Relaxed surfaces of TcAgO4 (I41/a)

Miller indices refer to the conventional cell with roughly a = 5.3 Å, c = 11.8 Å. A slab's termination, or an adsorbate's site, needn't be the most stable one. Unless it was free, the lattice is the bulk crystal's, which may come from another functional.

A (112) slab with OH added as an adsorbate (6 Ag, 1 H, 25 O and 6 Tc atoms, net moment 1 μB), relaxed in r2SCAN with the first 23 atoms held:
38
Lattice="6.8968 0 0 0 7.4845 0 0 0 24.0981" pbc="T T F"
O 1.537 0.839 5.862
O 4.725 0.38 6.762
O 6.876 6.159 7.132
O 4.278 5.13 7.33
Tc 1.704 1.133 7.505
Tc 5.276 6.516 7.646
O 2.721 2.54 7.695
Ag 5.083 2.761 7.76
Ag 1.871 4.897 7.79
O 0.152 1.517 8.181
O 2.378 7.236 8.306
O 6.526 4.314 9.113
O 5.237 6.913 9.341
O 2.526 4.188 9.968
O 4.705 2.443 10.165
O 2.131 1.426 10.579
Ag 6.59 0.936 10.799
Tc 3.142 2.807 10.799
Tc 6.59 4.678 10.799
Ag 3.142 6.549 10.799
O 0.705 6.059 11.019
O 5.027 5.042 11.434
O 0.31 3.297 11.63
O 4.684 0.656 12.393
O 3.239 3.152 12.475
O 2.65 6.232 13.145
O 0.529 0.535 13.318
O 6.825 5.291 13.692
Ag 1.185 2.571 14.002
Ag 4.395 4.777 13.97
Tc 1.136 6.496 13.972
Tc 4.647 1.079 14.066
O 5.614 2.501 14.373
O 3.034 1.383 14.581
O 2.274 4.219 14.793
O 5.175 7.23 14.981
O 1.365 6.725 15.622
H 2.158 4.28 15.752

A (112) slab (6 Ag, 24 O and 6 Tc atoms), relaxed in r2SCAN with the first 23 atoms held:
36
Lattice="6.8968 0 0 0 7.4845 0 0 0 24.0981" pbc="T T F"
O 1.537 0.839 5.862
O 4.725 0.38 6.762
O 6.876 6.159 7.132
O 4.278 5.13 7.33
Tc 1.704 1.133 7.505
Tc 5.276 6.516 7.646
O 2.721 2.54 7.695
Ag 5.083 2.761 7.76
Ag 1.871 4.897 7.79
O 0.152 1.517 8.181
O 2.378 7.236 8.306
O 6.526 4.314 9.113
O 5.237 6.913 9.341
O 2.526 4.188 9.968
O 4.705 2.443 10.165
O 2.131 1.426 10.579
Ag 6.59 0.936 10.799
Tc 3.142 2.807 10.799
Tc 6.59 4.678 10.799
Ag 3.142 6.549 10.799
O 0.705 6.059 11.019
O 5.027 5.042 11.434
O 0.31 3.297 11.63
O 4.523 0.613 12.319
O 3.21 3.183 12.477
O 0.465 0.287 13.295
O 2.697 6.011 13.403
Ag 0.969 2.626 13.827
Ag 4.656 4.766 13.843
O 0.127 4.978 13.892
Tc 4.474 1.018 14.006
Tc 1.143 6.386 14.085
O 5.468 2.408 14.325
O 2.871 1.379 14.509
O 5.02 7.148 14.886
O 1.316 6.673 15.728

A (112) slab (6 Ag, 24 O and 6 Tc atoms), relaxed in HSE06+D4 with the first 23 atoms held:
36
Lattice="6.8968 0 0 0 7.4845 0 0 0 24.0981" pbc="T T F"
O 1.537 0.839 5.862
O 4.725 0.38 6.762
O 6.876 6.159 7.132
O 4.278 5.13 7.33
Tc 1.704 1.133 7.505
Tc 5.276 6.516 7.646
O 2.721 2.54 7.695
Ag 5.083 2.761 7.76
Ag 1.871 4.897 7.79
O 0.152 1.517 8.181
O 2.378 7.236 8.306
O 6.526 4.314 9.113
O 5.237 6.913 9.341
O 2.526 4.188 9.968
O 4.705 2.443 10.165
O 2.131 1.426 10.579
Ag 6.59 0.936 10.799
Tc 3.142 2.807 10.799
Tc 6.59 4.678 10.799
Ag 3.142 6.549 10.799
O 0.705 6.059 11.019
O 5.027 5.042 11.434
O 0.31 3.297 11.63
O 4.518 0.622 12.374
O 3.209 3.176 12.447
O 0.498 0.262 13.318
O 2.688 5.992 13.429
Ag 0.962 2.618 13.872
Ag 4.662 4.777 13.895
O 0.136 4.997 13.892
Tc 4.47 1.027 14.036
Tc 1.154 6.374 14.095
O 5.453 2.401 14.341
O 2.883 1.388 14.523
O 5.009 7.187 14.926
O 1.319 6.649 15.725

A (112) slab with OH added as an adsorbate (6 Ag, 1 H, 25 O and 6 Tc atoms, net moment 1 μB), relaxed in HSE06+D4 with the first 23 atoms held:
38
Lattice="6.8968 0 0 0 7.4845 0 0 0 24.0981" pbc="T T F"
O 1.537 0.839 5.862
O 4.725 0.38 6.762
O 6.876 6.159 7.132
O 4.278 5.13 7.33
Tc 1.704 1.133 7.505
Tc 5.276 6.516 7.646
O 2.721 2.54 7.695
Ag 5.083 2.761 7.76
Ag 1.871 4.897 7.79
O 0.152 1.517 8.181
O 2.378 7.236 8.306
O 6.526 4.314 9.113
O 5.237 6.913 9.341
O 2.526 4.188 9.968
O 4.705 2.443 10.165
O 2.131 1.426 10.579
Ag 6.59 0.936 10.799
Tc 3.142 2.807 10.799
Tc 6.59 4.678 10.799
Ag 3.142 6.549 10.799
O 0.705 6.059 11.019
O 5.027 5.042 11.434
O 0.31 3.297 11.63
O 4.707 0.662 12.508
O 3.233 3.136 12.454
O 2.626 6.189 13.188
O 0.613 0.569 13.33
O 6.8 5.389 13.664
Ag 4.436 4.772 13.953
Tc 1.14 6.511 13.978
Tc 4.708 1.125 14.142
Ag 1.232 2.495 14.074
O 5.698 2.519 14.387
O 3.119 1.456 14.675
O 2.086 4.178 14.845
O 5.248 7.326 15.075
O 1.361 6.729 15.614
H 1.933 4.192 15.797
